Relaxed crystal structures

HfPd5Bi2 (I4/mmm), relaxed in r2SCAN:
{"group": "I4/mmm", "cell": {"a": 3.964, "c": 21.256}, "sites": [["Hf", "2a", 0, 0, 0], ["Pd", "2b", 0, 0, 0.5], ["Pd", "8g", 0, 0.5, 0.0929], ["Bi", "4e", 0, 0, 0.3164]]}

HfPd5Pb2 (I4/mmm), relaxed in r2SCAN:
{"group": "I4/mmm", "cell": {"a": 3.971, "c": 20.49}, "sites": [["Hf", "2a", 0, 0, 0], ["Pd", "2b", 0, 0, 0.5], ["Pd", "8g", 0, 0.5, 0.0957], ["Pb", "4e", 0, 0, 0.3064]]}

HfPd4PtPb2 (I4/mmm), relaxed in r2SCAN:
{"group": "I4/mmm", "cell": {"a": 3.97, "c": 20.568}, "sites": [["Hf", "2a", 0, 0, 0], ["Pt", "2b", 0, 0, 0.5], ["Pd", "8g", 0, 0.5, 0.0965], ["Pb", "4e", 0, 0, 0.3067]]}

HfPd5Sb2 (I4/mmm), relaxed in r2SCAN:
{"group": "I4/mmm", "cell": {"a": 3.954, "c": 20.646}, "sites": [["Hf", "2a", 0, 0, 0], ["Pd", "2b", 0, 0, 0.5], ["Pd", "8g", 0, 0.5, 0.0967], ["Sb", "4e", 0, 0, 0.3166]]}

HfPd5Sb2 (I4/mmm), relaxed in r2SCAN:
{"group": "I4/mmm", "cell": {"a": 3.931, "c": 19.518}, "sites": [["Hf", "2a", 0, 0, 0], ["Pd", "2b", 0, 0, 0.5], ["Pd", "8g", 0, 0.5, 0.103], ["Sb", "4e", 0, 0, 0.2033]]}

TaIrPd4Pb2 (I4/mmm), relaxed in r2SCAN:
{"group": "I4/mmm", "cell": {"a": 3.886, "c": 20.972}, "sites": [["Ta", "2a", 0, 0, 0], ["Ir", "2b", 0, 0, 0.5], ["Pd", "8g", 0, 0.5, 0.0937], ["Pb", "4e", 0, 0, 0.3084]]}

TaPdAg (P4/nmm), relaxed in r2SCAN:
{"group": "P4/nmm", "origin": 2, "cell": {"a": 3.266, "c": 9.394}, "sites": [["Ta", "2c", 0.25, 0.25, 0.0924], ["Pd", "2c", 0.25, 0.25, 0.7589], ["Ag", "2c", 0.25, 0.25, 0.4166]]}

HfPd2Ag2 (Cmcm), relaxed in PBEsol:
{"group": "Cmcm", "cell": {"a": 3.938, "b": 21.034, "c": 3.933}, "sites": [["Hf", "4c", 0, 0.3417, 0.25], ["Pd", "4c", 0, 0.1501, 0.25], ["Pd", "4c", 0, 0.7501, 0.25], ["Ag", "4c", 0, 0.949, 0.25], ["Ag", "4c", 0, 0.5518, 0.25]]}

HfPd2Ag2 (Cmmm), relaxed in PBEsol:
{"group": "Cmmm", "cell": {"a": 3.963, "b": 20.897, "c": 3.926}, "sites": [["Hf", "4i", 0, 0.0947, 0], ["Pd", "4j", 0, 0.4051, 0.5], ["Pd", "2b", 0.5, 0, 0], ["Pd", "2d", 0, 0, 0.5], ["Ag", "4i", 0, 0.3021, 0], ["Ag", "4j", 0, 0.1986, 0.5]]}

HfPd4PtAu4 (Cmmm), relaxed in r2SCAN:
{"group": "Cmmm", "cell": {"a": 4.07, "b": 20.048, "c": 4.01}, "sites": [["Hf", "2a", 0, 0, 0], ["Pt", "2c", 0.5, 0, 0.5], ["Pd", "4i", 0, 0.404, 0], ["Pd", "4j", 0, 0.0959, 0.5], ["Au", "4i", 0, 0.198, 0], ["Au", "4j", 0, 0.3041, 0.5]]}

TaPd4PtAu4 (Cmmm), relaxed in r2SCAN:
{"group": "Cmmm", "cell": {"a": 4.008, "b": 20.151, "c": 3.994}, "sites": [["Ta", "2a", 0, 0, 0], ["Pt", "2c", 0.5, 0, 0.5], ["Pd", "4i", 0, 0.4073, 0], ["Pd", "4j", 0, 0.0934, 0.5], ["Au", "4i", 0, 0.1977, 0], ["Au", "4j", 0, 0.3057, 0.5]]}

TaPd3Au4 (P4mm), relaxed in r2SCAN:
{"group": "P4mm", "cell": {"a": 4.06, "c": 7.971}, "sites": [["Ta", "1a", 0, 0, 0.005], ["Pd", "1b", 0.5, 0.5, -0.0097], ["Pd", "2c", 0.5, 0, 0.2215], ["Au", "1a", 0, 0, 0.4817], ["Au", "1b", 0.5, 0.5, 0.4753], ["Au", "2c", 0.5, 0, 0.7482]]}

ThPd3Au4 (P4mm), relaxed in r2SCAN:
{"group": "P4mm", "cell": {"a": 4.283, "c": 7.929}, "sites": [["Th", "1a", 0, 0, 0], ["Pd", "1b", 0.5, 0.5, -0.0192], ["Pd", "2c", 0.5, 0, 0.2356], ["Au", "1a", 0, 0, 0.474], ["Au", "1b", 0.5, 0.5, 0.4698], ["Au", "2c", 0.5, 0, 0.7201]]}

TaPd4PtAu2Bi (Amm2), relaxed in PBEsol:
{"group": "Amm2", "cell": {"a": 3.929, "b": 3.914, "c": 20.72}, "sites": [["Ta", "2a", 0, 0, 0], ["Pt", "2b", 0.5, 0, 0.4994], ["Pd", "2b", 0.5, 0, 0.0932], ["Pd", "2a", 0, 0, 0.5932], ["Pd", "2b", 0.5, 0, 0.9089], ["Pd", "2a", 0, 0, 0.4086], ["Au", "2a", 0, 0, 0.8037], ["Au", "2b", 0.5, 0, 0.3116], ["Bi", "2b", 0.5, 0, 0.6902]]}

TaNiPd4Au4 (Cmmm), relaxed in PBEsol:
{"group": "Cmmm", "cell": {"a": 3.94, "b": 19.796, "c": 3.928}, "sites": [["Ta", "2a", 0, 0, 0], ["Ni", "2c", 0.5, 0, 0.5], ["Pd", "4i", 0, 0.4105, 0], ["Pd", "4j", 0, 0.0903, 0.5], ["Au", "4i", 0, 0.197, 0], ["Au", "4j", 0, 0.3065, 0.5]]}

TaNiPd4Au4 (Cmmm), relaxed in r2SCAN:
{"group": "Cmmm", "cell": {"a": 3.963, "b": 20.056, "c": 3.952}, "sites": [["Ta", "2a", 0, 0, 0], ["Ni", "2c", 0.5, 0, 0.5], ["Pd", "4i", 0, 0.4116, 0], ["Pd", "4j", 0, 0.0893, 0.5], ["Au", "4i", 0, 0.1968, 0], ["Au", "4j", 0, 0.3075, 0.5]]}

TaNiPd4Au4 (Amm2), relaxed in r2SCAN:
{"group": "Amm2", "cell": {"a": 3.978, "b": 3.972, "c": 19.856}, "sites": [["Ta", "2a", 0, 0, 0], ["Pd", "2b", 0.5, 0, 0.5001], ["Ni", "2b", 0.5, 0, 0.0875], ["Pd", "2a", 0, 0, 0.5899], ["Pd", "2b", 0.5, 0, 0.9052], ["Pd", "2a", 0, 0, 0.4059], ["Au", "2a", 0, 0, 0.1907], ["Au", "2b", 0.5, 0, 0.6871], ["Au", "2a", 0, 0, 0.7979], ["Au", "2b", 0.5, 0, 0.3023]]}

TaNiPd4Au4 (C2/m), relaxed in r2SCAN:
{"group": "C2/m", "cell": {"a": 15.199, "b": 3.734, "c": 5.649, "beta": 101.01}, "sites": [["Ta", "2a", 0, 0, 0], ["Ni", "2c", 0, 0, 0.5], ["Pd", "4i", 0.5908, 0, 0.2973], ["Pd", "4i", 0.5885, 0, 0.7922], ["Au", "4i", 0.1941, 0, 0.0952], ["Au", "4i", 0.1956, 0, 0.5991]]}
